Relaxed point defects in TiCa2O4 (Pbca)

Each is one defect in a periodic cell, named by the atoms that it adds and removes. Nearby atoms may have rearranged, and its site needn't be the most stable one. Unless it was free, the lattice is the bulk crystal's, which may come from another functional.

O in place of one Ca atom (Ca31O65Ti16, charge -2), loosely relaxed in r2SCAN:
112
Lattice="-10.8347 0 0 0 0 11.883 -5.4174 10.7805 0" pbc="T T T"
Ti -8.148 2.694 0.027
Ti -2.7 2.678 0.032
O -11.953 3.811 0.002
Ti -13.579 8.07 0.003
O -9.712 1.555 0.148
Ti -10.835 5.345 0.138
Ti -5.421 5.375 0.074
O -9.282 9.63 0.142
O -4.266 1.562 0.16
O -9.656 6.941 0.193
O -14.735 9.674 0.183
O -9.253 4.283 0.296
O -3.826 4.259 0.261
O -4.305 6.969 0.309
O -0.544 0.031 1.757
Ca -8.074 0.115 1.801
Ca -2.858 0.113 1.829
Ca -5.507 2.773 1.783
Ca -13.502 5.587 1.8
Ca -8.04 5.572 1.808
Ca -10.926 8.163 1.782
O -13.276 8.084 1.945
O -7.811 8.11 1.937
Ca -5.398 8.533 1.875
O -11.006 10.741 1.921
Ca -10.92 2.353 1.956
O -2.464 2.471 1.98
O -7.865 2.573 1.967
O -5.732 5.201 1.969
O -11.146 5.607 1.988
O -10.238 0.018 2.701
O -5.177 2.649 4.023
O -10.531 3.028 4.035
O -2.991 5.244 3.998
O -8.381 5.347 4.018
O -5.069 7.798 3.982
O -10.591 8.082 4.026
O -13.334 10.666 4.025
O -8.573 10.662 4.037
Ca -5.49 0.111 4.225
Ca -2.832 2.845 4.204
Ca -8.168 2.869 4.219
Ca -10.76 5.461 4.219
Ca -5.355 5.465 4.198
Ca -8.245 8.2 4.209
Ca -13.568 8.253 4.182
O -1.583 1.586 5.733
O -12.414 6.942 5.733
O -6.972 6.945 5.743
O -6.647 9.56 5.736
O -6.965 1.576 5.822
O -12.008 4.264 5.833
O -6.57 4.258 5.782
Ti -5.421 8.093 5.826
Ti -8.165 0.002 5.875
Ti -10.846 2.665 5.872
O -11.979 9.606 5.905
Ti -8.106 10.771 5.874
Ti -5.428 2.682 6.006
Ti -8.125 5.389 6.013
Ti -2.714 5.395 5.973
Ti -10.848 8.086 6.001
O -9.617 1.22 6.091
O -9.687 6.534 6.144
O -14.695 9.239 6.074
O -4.273 1.153 6.179
O -3.866 3.836 6.193
O -9.259 3.874 6.231
O -4.27 6.521 6.16
O -9.303 9.231 6.227
Ca -5.469 10.643 7.567
Ca -8.111 2.493 7.731
Ca -2.596 2.535 7.704
Ca -10.921 5.25 7.714
Ca -5.461 5.267 7.722
Ca -13.533 7.975 7.69
Ca -7.961 8.009 7.689
Ca -10.922 10.642 7.699
O -7.874 0.059 7.901
O -2.393 0.081 7.891
O -11.094 2.759 7.886
O -5.725 2.799 7.939
O -13.289 5.505 7.92
O -7.804 5.552 7.934
O -11.155 8.042 7.949
O -5.616 8.161 7.88
O -10.457 0.118 9.808
O -5.166 0.111 9.92
O -8.426 8.106 9.92
O -8.433 2.842 9.972
O -2.953 2.871 9.956
O -10.615 5.355 9.993
O -5.107 5.446 9.987
O -13.867 8.141 9.962
Ca -5.328 2.604 10.134
Ca -10.787 2.706 10.118
Ca -2.759 5.247 10.134
Ca -8.232 5.277 10.144
Ca -10.782 7.848 10.148
Ca -5.369 7.841 10.098
Ca -13.537 10.602 10.102
Ca -8.253 10.599 10.081
O -1.566 1.147 11.533
O -6.564 9.238 11.534
Ti -10.834 0.009 11.604
O -6.988 1.143 11.692
O -6.559 3.816 11.704
O -12.414 6.546 11.686
O -6.977 6.517 11.702
O -12.001 9.233 11.673
Ti -8.112 8.087 11.879
Ti -10.858 10.769 11.867

O in place of one Ca atom (Ca31O65Ti16, charge -4), loosely relaxed in r2SCAN:
112
Lattice="-10.8347 0 0 0 0 11.883 -5.4174 10.7805 0" pbc="T T T"
Ti -10.88 10.743 0.033
Ti -8.088 2.65 0.079
O -11.969 3.831 0.109
Ti -10.809 5.348 0.082
Ti -5.447 5.363 0.062
O -9.639 6.978 0.127
Ti -13.552 8.066 0.081
O -9.201 9.679 0.102
O -3.831 4.281 0.223
O -4.29 6.956 0.191
O -9.657 1.558 0.27
O -9.214 4.26 0.285
O -14.638 9.658 0.308
Ca -5.297 2.701 1.739
Ca -2.716 0.015 1.838
Ca -13.345 5.435 1.805
Ca -8.119 5.675 1.758
Ca -10.888 8.111 1.811
Ca -5.532 8.256 1.809
O -5.747 10.693 1.843
O -5.388 0.066 1.912
Ca -11.145 2.398 1.886
O -2.746 2.421 1.925
O -7.6 2.555 1.895
O -5.753 5.324 1.939
O -7.873 8.1 1.933
O -10.989 5.729 1.966
O -13.258 7.833 1.966
Ca -8.661 0.36 2.128
O -9.688 1.818 3.637
O -11.554 3.444 3.724
O -5.251 2.827 4.009
O -3.007 5.347 4.039
O -8.318 5.48 3.955
O -5.226 7.809 4.007
O -13.316 10.328 4.015
O -8.538 10.552 4.025
Ca -7.762 3.002 4.072
O -10.58 8.128 4.052
Ca -2.865 2.917 4.213
Ca -5.321 5.443 4.213
Ca -13.658 8.039 4.188
Ca -8.188 8.168 4.227
Ca -10.891 10.714 4.21
Ca -10.871 5.533 4.257
Ti -10.657 2.463 5.056
O -1.505 1.539 5.576
O -6.981 1.495 5.703
O -9.377 3.747 5.708
O -12.408 6.931 5.749
Ti -2.627 0.015 5.834
O -6.625 4.232 5.778
O -6.666 9.521 5.798
Ti -13.607 10.759 5.838
Ti -8.173 5.372 5.906
O -7.029 6.879 5.889
Ti -5.399 8.071 5.923
O -4.289 1.13 6.049
Ti -5.414 2.642 6.03
O -12.097 4.215 6.037
Ti -10.824 8.096 6.045
O -11.973 9.567 6.003
O -9.661 1.081 6.141
Ti -13.499 5.38 6.098
O -9.73 6.467 6.133
O -14.698 9.147 6.082
O -4.341 6.49 6.207
O -9.293 9.224 6.24
O -3.921 3.831 6.295
Ca -8.421 2.528 7.643
Ca -2.227 2.621 7.622
Ca -5.586 5.223 7.679
Ca -8.024 8.022 7.682
Ca -13.43 8.055 7.715
Ca -10.965 10.731 7.682
Ca -5.439 10.697 7.672
Ca -10.798 5.088 7.753
O -2.372 0.202 7.858
O -5.868 2.669 7.876
O -8.07 5.22 7.88
O -5.698 8.176 7.922
O -13.352 10.765 7.893
O -13.246 5.622 7.988
O -11.075 8.008 7.965
O -10.852 2.754 8.131
O -10.468 0.064 9.945
O -2.901 2.897 9.897
O -5.19 5.462 9.904
O -8.4 8.184 9.885
O -10.622 10.772 9.88
O -8.342 2.74 9.991
O -10.534 5.351 10.034
O -13.8 8.192 9.986
Ca -5.459 2.513 10.054
Ca -8.167 5.14 10.148
Ca -2.852 5.311 10.133
Ca -10.808 7.887 10.143
Ca -5.313 7.876 10.092
Ca -13.577 10.622 10.126
Ca -8.284 10.717 10.057
Ca -10.711 2.611 10.271
O -1.531 1.167 11.625
O -12.387 6.511 11.644
O -6.502 9.174 11.603
O -6.948 1.105 11.651
O -6.511 3.815 11.655
O -6.984 6.525 11.673
O -4.274 1.562 11.809
Ti -2.756 2.663 11.816
Ti -8.144 8.109 11.788
O -11.918 9.165 11.782
Ti -5.428 10.71 11.822

O in place of one Ca atom (Ca31O65Ti16, charge +1, atomic moments summing to 0.9 μB), loosely relaxed in r2SCAN:
112
Lattice="-10.8347 0 0 0 0 11.883 -5.4174 10.7805 0" pbc="T T T"
Ti -8.134 2.695 0
Ti -5.415 5.365 0.006
Ti -8.106 8.117 0.001
Ti -2.68 2.676 0.068
O -14.678 9.677 0.143
Ti -10.807 10.779 0.068
O -9.293 4.245 0.229
O -4.235 6.907 0.163
O -9.648 6.966 0.157
O -9.717 1.515 0.292
O -4.247 1.536 0.254
O -3.866 4.203 0.265
O -9.247 9.67 0.26
Ca -8.06 0.149 1.649
Ca -2.507 0.068 1.788
Ca -5.524 2.833 1.772
Ca -10.828 2.949 1.793
Ca -13.471 5.547 1.77
Ca -8.081 5.581 1.781
Ca -5.458 8.028 1.81
Ca -10.927 8.161 1.787
O -11.099 5.413 1.936
O -5.718 5.379 1.943
O -13.315 8.02 1.94
O -2.319 2.549 1.966
O -7.879 2.603 1.969
O -7.818 8.024 1.954
O -11.209 10.699 1.967
O -5.413 10.5 2.497
O -10.329 0.144 3.679
O -14.398 10.626 3.804
O -8.475 10.688 3.943
O -5.12 2.753 3.966
O -10.535 2.943 4.013
O -2.984 5.346 3.999
O -8.388 5.41 4.033
O -5.143 7.809 4.033
O -10.551 7.926 3.994
Ca -5.329 0.148 4.174
Ca -2.763 2.849 4.186
Ca -8.187 2.994 4.2
Ca -5.363 5.425 4.222
Ca -10.774 5.481 4.228
Ca -13.655 8.055 4.205
Ca -8.205 8.123 4.2
O -12.162 9.603 5.434
O -6.988 1.474 5.511
Ti -2.672 0.006 5.791
O -1.547 1.536 5.756
O -12.07 4.199 5.789
O -6.662 4.187 5.789
O -12.394 6.897 5.796
O -6.965 6.906 5.842
O -6.694 9.525 5.765
Ti -10.824 2.654 5.871
Ti -5.447 2.672 5.917
Ti -10.883 8.112 5.92
Ti -5.42 8.088 5.904
O -4.245 1.189 6.046
Ti -8.161 5.437 6.038
Ti -2.726 5.359 5.974
O -9.394 9.309 6.083
Ti -13.547 10.776 6.079
O -9.587 1.238 6.198
O -9.354 3.927 6.189
O -3.941 3.862 6.157
O -4.25 6.548 6.196
O -9.693 6.61 6.236
O -14.723 9.261 6.179
Ca -5.583 10.689 7.558
Ca -2.633 2.55 7.68
Ca -8.093 2.653 7.693
Ca -10.932 5.193 7.683
Ca -5.49 5.247 7.693
Ca -13.565 7.863 7.711
Ca -8.011 8.134 7.676
Ca -10.72 10.682 7.693
O -7.69 0.099 7.84
O -2.53 0.041 7.878
O -5.733 2.649 7.863
O -11.137 2.761 7.889
O -13.29 5.423 7.931
O -7.83 5.407 7.948
O -5.672 8.184 7.917
O -11.226 8.323 7.852
O -10.459 0.117 9.81
O -10.55 5.435 9.932
O -13.827 8.18 9.938
O -5.179 0.064 9.969
O -2.957 2.677 9.981
O -8.439 2.766 9.965
O -5.126 5.385 9.951
O -8.356 8.268 9.962
Ca -5.344 2.548 10.122
Ca -10.782 2.694 10.09
Ca -2.77 5.202 10.148
Ca -8.195 5.262 10.143
Ca -5.37 7.884 10.111
Ca -10.763 7.98 10.071
Ca -13.393 10.578 10.061
Ca -8.267 10.75 10.117
Ti -10.739 0.009 11.573
O -1.486 1.103 11.729
O -6.968 1.159 11.687
O -6.59 3.836 11.703
O -12.001 3.87 11.717
O -12.376 6.557 11.66
O -6.939 6.571 11.663
O -11.972 9.226 11.694
O -6.484 9.289 11.832
Ti -10.829 5.427 11.876
Ti -13.54 8.081 11.865

O in place of one Ca atom (Ca31O65Ti16, charge -1, atomic moments summing to 0.9 μB), loosely relaxed in r2SCAN:
112
Lattice="-10.8347 0 0 0 0 11.883 -5.4174 10.7805 0" pbc="T T T"
Ti -8.154 2.68 0.046
Ti -2.713 2.685 0.019
Ti -10.835 5.39 0.045
Ti -5.434 5.367 0.02
Ti -8.12 8.108 0.001
Ti -10.858 10.774 0.003
O -9.738 1.558 0.246
O -4.275 1.557 0.203
O -3.854 4.24 0.217
O -4.269 6.936 0.21
O -9.667 6.951 0.212
O -14.723 9.675 0.234
O -9.265 9.651 0.18
O -9.283 4.254 0.281
Ca -8.058 0.115 1.812
Ca -2.822 0.182 1.828
Ca -10.929 2.839 1.826
Ca -5.497 2.825 1.788
Ca -13.511 5.549 1.786
Ca -8.052 5.568 1.795
Ca -10.924 8.198 1.786
Ca -5.433 8.212 1.792
O -5.703 5.304 1.946
O -13.275 8.031 1.932
O -7.805 8.059 1.947
O -11.057 10.71 1.929
O -0.428 0.096 1.996
O -7.843 2.592 1.972
O -2.45 2.595 1.97
O -11.157 5.403 1.954
O -15.783 10.439 2.923
O -5.184 2.668 4.016
O -10.522 2.98 4.008
O -8.378 5.345 4.007
O -2.988 5.264 4.002
O -5.096 7.809 3.976
O -10.583 8.042 4.008
O -13.374 10.686 4.015
O -8.568 10.691 4.02
Ca -5.487 0.138 4.227
Ca -2.831 2.845 4.212
Ca -8.162 2.862 4.228
Ca -10.758 5.47 4.217
Ca -5.351 5.462 4.211
Ca -13.6 8.232 4.177
Ca -8.224 8.213 4.204
O -1.578 1.584 5.738
O -12.408 6.943 5.736
O -6.648 9.57 5.74
O -6.956 1.569 5.819
Ti -10.84 2.66 5.847
O -12.008 4.254 5.817
O -6.582 4.252 5.783
O -6.97 6.942 5.75
Ti -5.428 8.102 5.848
Ti -8.169 0.001 5.886
O -11.982 9.608 5.874
Ti -8.106 10.779 5.867
Ti -5.427 2.683 6.016
Ti -8.133 5.391 5.996
Ti -2.713 5.397 5.972
Ti -10.841 8.09 5.972
O -9.615 1.218 6.088
O -9.685 6.541 6.143
O -14.696 9.24 6.073
O -4.269 1.163 6.176
O -3.873 3.847 6.195
O -9.273 3.877 6.215
O -4.261 6.535 6.163
O -9.302 9.239 6.196
Ca -5.478 10.667 7.571
Ca -8.119 2.497 7.716
Ca -2.592 2.537 7.69
Ca -10.901 5.241 7.696
Ca -5.478 5.27 7.698
Ca -13.513 7.983 7.684
Ca -7.99 8.016 7.686
Ca -10.911 10.634 7.69
O -7.874 0.054 7.898
O -2.402 0.079 7.892
O -11.083 2.739 7.885
O -5.735 2.803 7.94
O -13.267 5.493 7.927
O -7.82 5.544 7.931
O -11.132 8.083 7.936
O -5.635 8.18 7.875
O -10.496 0.129 9.865
O -5.169 0.103 9.935
O -8.387 8.178 9.948
O -8.431 2.784 9.984
O -2.959 2.754 9.958
O -10.547 5.391 9.97
O -5.13 5.436 9.955
O -13.868 8.185 9.955
Ca -5.351 2.57 10.128
Ca -10.769 2.671 10.097
Ca -8.19 5.232 10.13
Ca -2.778 5.233 10.125
Ca -10.756 7.898 10.122
Ca -5.381 7.861 10.084
Ca -13.528 10.613 10.094
Ca -8.249 10.668 10.092
Ti -10.812 0.004 11.656
O -7 1.132 11.706
O -1.566 1.099 11.706
O -11.986 3.835 11.744
O -6.579 3.824 11.704
O -12.395 6.549 11.657
O -6.971 6.532 11.682
O -11.989 9.226 11.672
O -6.517 9.23 11.667
Ti -13.565 8.079 11.87

O in place of one Ca atom (Ca31O65Ti16, charge -3, atomic moments summing to 0.9 μB), loosely relaxed in r2SCAN:
112
Lattice="-10.8347 0 0 0 0 11.883 -5.4174 10.7805 0" pbc="T T T"
Ti -10.894 10.746 0.028
Ti -8.121 2.667 0.066
O -11.964 3.807 0.071
Ti -10.824 5.328 0.076
Ti -5.44 5.354 0.055
O -9.641 6.954 0.107
Ti -13.556 8.072 0.067
O -9.221 9.662 0.112
O -9.687 1.577 0.231
O -3.824 4.27 0.224
O -4.278 6.949 0.219
O -9.214 4.275 0.273
O -14.642 9.66 0.262
Ca -5.359 2.69 1.746
Ca -2.716 0.001 1.838
Ca -11.171 2.377 1.84
Ca -13.398 5.493 1.778
Ca -8.098 5.645 1.763
Ca -10.875 8.113 1.783
Ca -5.529 8.27 1.796
O -5.72 10.705 1.823
O -5.413 0.06 1.909
O -2.69 2.413 1.935
O -7.69 2.565 1.922
O -5.739 5.304 1.948
O -7.876 8.091 1.934
O -11.029 5.696 1.95
O -13.241 7.881 1.958
Ca -8.663 0.35 2.057
O -9.86 1.9 3.818
O -11.337 3.36 3.803
O -5.245 2.745 4.016
O -2.952 5.26 4.014
O -8.376 5.421 3.965
O -5.132 7.824 3.981
O -10.589 8.11 4.036
O -13.367 10.466 4.01
O -8.545 10.589 4.047
Ca -7.838 3.004 4.12
Ca -5.485 0.018 4.199
Ca -2.84 2.855 4.193
Ca -5.287 5.448 4.202
Ca -10.821 5.561 4.225
Ca -13.585 8.133 4.185
Ca -8.226 8.181 4.216
Ti -10.75 2.553 5.466
O -1.552 1.541 5.673
O -12.385 6.901 5.731
O -6.993 1.531 5.753
O -6.592 4.253 5.765
O -6.986 6.898 5.79
O -6.652 9.525 5.805
O -9.322 3.793 5.914
Ti -8.141 5.388 5.931
Ti -5.392 8.089 5.87
O -11.978 9.575 5.931
Ti -13.596 10.77 5.87
Ti -8.083 10.77 5.878
Ti -5.416 2.65 6.036
O -12.044 4.166 5.977
Ti -13.5 5.363 6.04
Ti -10.832 8.089 6.038
O -4.299 1.125 6.113
O -9.703 6.497 6.139
O -14.688 9.175 6.082
O -9.65 1.11 6.176
O -3.894 3.822 6.244
O -4.271 6.493 6.158
O -9.29 9.209 6.255
Ca -2.362 2.608 7.65
Ca -8.298 2.487 7.673
Ca -10.81 5.089 7.717
Ca -5.538 5.273 7.685
Ca -13.493 7.994 7.703
Ca -7.978 7.974 7.679
Ca -10.95 10.66 7.693
Ca -5.467 10.706 7.668
O -7.895 0 7.895
O -2.391 0.155 7.885
O -5.843 2.746 7.893
O -7.961 5.38 7.893
O -13.235 5.537 7.947
O -11.138 8.046 7.946
O -5.644 8.101 7.896
O -10.914 2.684 7.973
O -5.218 0.021 9.891
O -10.458 0.081 9.918
O -2.905 2.885 9.902
O -5.156 5.453 9.925
O -8.414 8.168 9.88
O -8.364 2.774 9.974
O -10.564 5.308 9.996
O -13.805 8.158 9.97
Ca -5.452 2.526 10.067
Ca -8.187 5.181 10.145
Ca -2.821 5.299 10.124
Ca -10.828 7.857 10.127
Ca -5.311 7.858 10.095
Ca -13.563 10.6 10.123
Ca -8.304 10.696 10.071
Ca -10.736 2.603 10.178
O -1.546 1.153 11.609
O -12.382 6.512 11.636
O -6.517 9.181 11.581
O -6.975 1.111 11.676
O -6.521 3.81 11.675
O -6.968 6.529 11.674
O -11.928 9.168 11.748
O -4.283 1.563 11.839
Ti -2.769 2.66 11.819
Ti -8.156 8.097 11.781
Ti -5.447 10.715 11.783

O in place of one Ti atom (Ca32O65Ti15, charge -2), loosely relaxed in r2SCAN:
112
Lattice="-10.8347 0 0 0 0 11.883 -5.4174 10.7805 0" pbc="T T T"
Ti -2.729 2.653 0.024
O -9.193 4.352 0.111
Ti -10.85 5.301 0.059
Ti -5.392 5.406 0.05
Ti -13.532 8.081 0.138
O -9.228 9.738 0.14
Ti -10.873 10.771 0.061
O -9.592 1.646 0.212
O -4.323 1.6 0.183
O -3.829 4.339 0.191
O -4.299 7.036 0.268
O -9.641 6.971 0.395
O -14.386 9.632 0.432
Ca -2.477 0.095 1.742
Ca -8.022 5.374 1.75
Ca -5.342 8.7 1.699
Ca -8.238 0.401 1.803
Ca -10.993 2.464 1.784
Ca -5.507 2.839 1.751
Ca -13.422 5.441 1.801
Ca -10.914 8.26 1.807
O -7.628 8.426 1.79
O -2.508 2.674 1.978
O -7.832 2.802 1.992
O -11.082 5.193 1.97
O -5.7 5.236 1.962
O -13.138 7.797 2.043
O -11.181 10.717 1.971
O -0.274 0.121 2.252
O -5.179 2.621 4.025
O -3.01 5.208 4.025
O -8.404 5.346 4.007
O -10.45 7.976 4.004
O -5.112 8.06 3.954
O -8.504 10.748 4.021
O -13.776 10.757 4.049
O -10.492 2.656 4.083
Ca -5.348 5.548 4.139
Ca -8.114 8.31 4.073
Ca -5.427 0.21 4.177
Ca -2.835 2.79 4.199
Ca -8.145 2.912 4.211
Ca -10.733 5.465 4.169
Ca -13.595 8.281 4.169
Ca -10.7 0.149 4.333
O -6.555 4.289 5.726
O -12.412 6.948 5.676
O -7.003 6.988 5.67
O -11.981 9.625 5.725
O -6.61 9.621 5.741
O -1.543 1.531 5.758
O -6.986 1.567 5.791
O -11.972 4.241 5.798
Ti -2.756 0.005 5.924
Ti -13.527 5.391 5.931
Ti -10.806 8.05 5.928
Ti -5.421 8.065 5.889
Ti -10.809 2.698 5.985
Ti -5.435 2.723 5.999
Ti -8.113 5.433 5.98
Ti -13.515 10.777 5.993
O -4.28 6.522 6.089
O -14.722 9.253 6.128
O -4.295 1.148 6.191
O -3.856 3.824 6.197
O -9.253 3.851 6.225
O -9.726 6.485 6.194
O -9.272 9.202 6.168
O -9.663 1.148 6.266
Ca -5.56 10.571 7.649
Ca -8.103 2.49 7.742
Ca -2.619 2.556 7.712
Ca -5.432 5.253 7.717
Ca -13.485 7.966 7.706
Ca -10.903 10.568 7.727
Ca -10.904 5.201 7.771
Ca -8.023 8.013 7.771
O -5.653 8.106 7.841
O -7.825 0.005 7.93
O -2.464 0.065 7.897
O -5.768 2.832 7.896
O -13.268 5.504 7.883
O -7.763 5.565 7.878
O -11.167 8.148 7.857
O -11.126 2.727 7.96
O -15.889 10.734 9.846
O -5.294 0.149 9.926
O -8.398 2.774 9.912
O -3.068 2.769 9.899
O -5.075 5.488 9.927
O -8.669 7.926 9.937
O -10.563 5.503 9.957
O -13.721 8.136 9.969
Ca -2.979 0.136 10.131
Ca -5.416 2.591 10.138
Ca -2.729 5.207 10.146
Ca -8.207 5.338 10.115
Ca -10.949 7.815 10.114
Ca -5.198 7.782 10.054
Ca -10.819 2.32 10.263
Ca -13.524 10.564 10.255
O -6.805 9.298 10.557
O -5.548 9.966 10.975
O -1.657 1.221 11.67
O -11.959 3.807 11.668
O -6.543 3.924 11.655
O -12.344 6.479 11.72
O -6.943 6.639 11.682
O -11.872 9.169 11.709
O -6.961 1.195 11.754
Ti -8.181 2.718 11.829
Ti -8.231 8.064 11.806

O in place of one Ti atom (Ca32O65Ti15, charge -4), loosely relaxed in r2SCAN:
112
Lattice="-10.8347 0 0 0 0 11.883 -5.4174 10.7805 0" pbc="T T T"
Ti -8.098 2.729 0.012
Ti -10.841 5.299 0.038
Ti -5.431 5.462 0.015
O -4.227 1.572 0.082
O -9.158 4.291 0.127
Ti -8.095 7.99 0.117
O -3.794 4.38 0.189
Ti -13.53 8.079 0.202
O -9.478 1.594 0.301
O -9.765 6.891 0.322
O -4.304 7.031 0.341
O -9.27 9.592 0.267
O -14.524 9.589 0.374
Ca -8.053 0.298 1.721
Ca -2.715 0.276 1.739
Ca -11.082 2.466 1.711
Ca -5.322 2.874 1.736
Ca -5.497 8.779 1.652
Ca -13.426 5.405 1.815
Ca -8.027 5.384 1.815
Ca -10.793 8.292 1.795
O -2.592 2.693 1.934
O -7.675 2.723 1.984
O -11.101 5.061 1.963
O -5.675 5.201 1.98
O -7.835 7.988 2.012
O -11.048 10.774 1.965
O -13.061 7.86 2.057
O -0.543 0.155 2.26
O -8.434 5.218 4.036
O -10.454 7.879 4.001
O -5.094 8.058 3.967
O -13.772 10.749 3.985
O -8.564 10.75 4.034
O -10.553 2.643 4.062
O -5.075 2.624 4.057
O -3.011 5.219 4.057
Ca -10.748 5.407 4.149
Ca -5.344 5.595 4.126
Ca -5.443 0.261 4.179
Ca -8.189 2.819 4.175
Ca -2.756 2.815 4.193
Ca -13.611 8.283 4.167
Ca -8.139 8.3 4.164
Ca -10.697 0.156 4.282
O -6.622 9.605 5.648
O -6.961 1.563 5.722
O -6.503 4.288 5.716
O -7.003 6.945 5.668
O -12.43 6.954 5.674
O -11.968 9.595 5.677
O -1.538 1.5 5.808
O -11.957 4.25 5.805
Ti -10.81 8 5.882
Ti -5.429 8.069 5.926
Ti -8.177 10.768 5.919
Ti -10.822 2.698 6.007
Ti -5.394 2.727 6
Ti -8.095 5.364 5.956
Ti -2.709 5.387 5.984
Ti -13.477 10.772 5.997
O -4.306 6.501 6.137
O -9.289 9.168 6.13
O -14.709 9.252 6.141
O -4.287 1.128 6.244
O -9.617 1.153 6.22
O -9.242 3.803 6.212
O -9.71 6.45 6.187
O -3.789 3.784 6.293
Ca -5.572 10.621 7.6
Ca -8.092 2.474 7.732
Ca -8.091 7.893 7.719
Ca -13.414 8.016 7.721
Ca -10.775 10.459 7.728
Ca -10.907 5.205 7.798
Ca -5.444 5.248 7.812
O -5.749 8.155 7.827
Ca -2.63 2.448 7.892
O -11.111 2.728 7.94
O -5.818 2.82 7.872
O -7.784 5.471 7.87
O -13.226 5.618 7.879
O -11.099 8.102 7.869
O -7.927 10.682 7.884
O -13.09 10.772 7.873
O -15.743 10.629 9.605
O -3.467 3.335 9.784
O -8.296 2.696 9.925
O -8.501 7.929 9.934
O -10.494 10.732 9.929
O -10.532 5.519 9.955
O -5.222 5.814 9.982
O -13.683 8.082 9.981
Ca -5.535 2.422 10.078
Ca -8.196 5.352 10.124
Ca -2.891 5.529 10.115
Ca -5.188 8.286 10.135
Ca -10.607 2.062 10.228
Ca -10.829 7.847 10.181
Ca -8.111 10.26 10.165
Ca -13.64 10.553 10.231
O -1.993 1.57 10.325
O -1.51 1.066 11.643
Ti -2.787 2.816 11.6
O -11.909 3.689 11.604
O -6.419 3.826 11.624
O -6.683 9.061 11.613
O -6.891 1.119 11.665
O -12.396 6.413 11.765
O -7.099 6.383 11.841
O -11.912 9.181 11.757
Ti -10.798 10.747 11.861

O in place of one Ti atom (Ca32O65Ti15, charge -6), loosely relaxed in r2SCAN:
112
Lattice="-10.8347 0 0 0 0 11.883 -5.4174 10.7805 0" pbc="T T T"
Ti -5.476 0.015 0.021
O -9.216 4.349 0.05
O -3.878 4.332 0.014
Ti -10.9 5.383 0.027
O -4.349 1.577 0.062
O -12.022 9.205 0.112
O -9.36 9.678 0.158
O -9.595 1.662 0.294
O -9.773 6.913 0.349
O -4.229 6.967 0.509
Ti -13.563 8.149 0.771
Ca -5.555 8.919 1.514
Ca -8.204 0.328 1.645
Ca -2.728 0.262 1.668
Ca -11.136 2.483 1.713
Ca -5.426 2.865 1.672
Ca -13.428 5.225 1.728
Ca -8.063 5.352 1.731
O -2.667 2.725 1.917
O -7.751 2.86 1.908
O -11.083 4.882 1.906
O -5.725 5.155 1.918
O -7.935 8.297 1.894
Ca -10.615 8.391 1.852
O -5.656 0.14 1.962
O -0.61 0.216 2.284
O -12.578 7.333 2.284
O -14.292 9.117 2.333
O -3.236 0.099 3.999
O -8.185 0.467 4.012
O -10.477 2.608 4.029
O -5.239 2.758 4.031
O -3.08 5.249 4.001
O -8.409 5.324 4.015
Ca -10.844 5.571 4.018
O -5.443 7.848 3.971
Ca -13.83 7.88 4.027
O -10.252 7.891 4.015
Ca -8.112 2.842 4.141
Ca -5.401 5.45 4.084
Ca -7.981 8.29 4.093
Ca -10.537 0.105 4.197
Ca -5.555 0.415 4.152
Ca -2.907 2.787 4.166
O -12.384 6.948 5.594
O -11.953 9.635 5.574
O -6.622 9.686 5.577
O -1.558 1.549 5.726
O -11.948 4.266 5.686
Ti -2.794 0.02 5.824
O -6.533 4.379 5.779
O -7.091 6.997 5.835
Ti -10.797 8.047 5.815
O -6.936 1.646 5.88
Ti -10.812 2.686 5.893
Ti -8.19 5.41 5.947
Ti -5.493 8.07 5.881
O -14.733 9.295 5.854
Ti -13.483 10.778 5.881
Ti -13.521 5.362 5.95
Ti -5.477 2.81 6.094
O -4.265 6.584 6.112
O -9.249 9.222 6.114
O -9.65 1.155 6.218
O -4.291 1.224 6.211
O -9.235 3.803 6.198
O -3.812 3.837 6.205
O -9.776 6.439 6.175
Ca -13.397 8.054 7.509
Ca -5.628 10.658 7.544
Ca -2.615 2.499 7.692
Ca -10.799 10.502 7.67
Ca -8.194 2.417 7.751
Ca -10.869 5.142 7.78
O -13.191 5.512 7.814
Ca -5.588 5.482 7.788
Ca -8.17 7.954 7.759
O -11.064 8.185 7.778
O -5.753 8.215 7.806
O -13.109 10.73 7.767
O -2.527 0.036 7.882
O -11.147 2.742 7.893
O -5.816 2.991 7.941
O -7.909 5.536 7.918
O -15.662 10.735 9.492
O -13.53 8.024 9.647
O -3.219 2.789 9.776
O -8.44 2.778 9.891
O -10.641 5.61 9.932
O -8.684 8.027 9.931
O -10.733 10.72 9.903
O -5.133 5.883 9.956
Ca -5.51 2.472 10.108
Ca -8.291 5.396 10.134
Ca -13.644 5.647 10.086
Ca -4.984 8.418 10.145
Ca -13.515 10.432 10.124
Ca -10.741 2.006 10.225
Ca -11.074 7.932 10.178
Ca -8.238 10.533 10.153
O -6.742 9.161 11.405
O -1.727 1.194 11.535
O -11.995 3.765 11.518
O -6.517 3.914 11.522
O -6.996 1.174 11.625
Ti -2.74 2.717 11.596
Ti -8.196 2.77 11.817
O -12.44 6.479 11.786
O -7.092 6.491 11.813
Ti -8.132 8.076 11.833
O -14.619 9.491 11.844
Ti -5.41 5.492 11.868
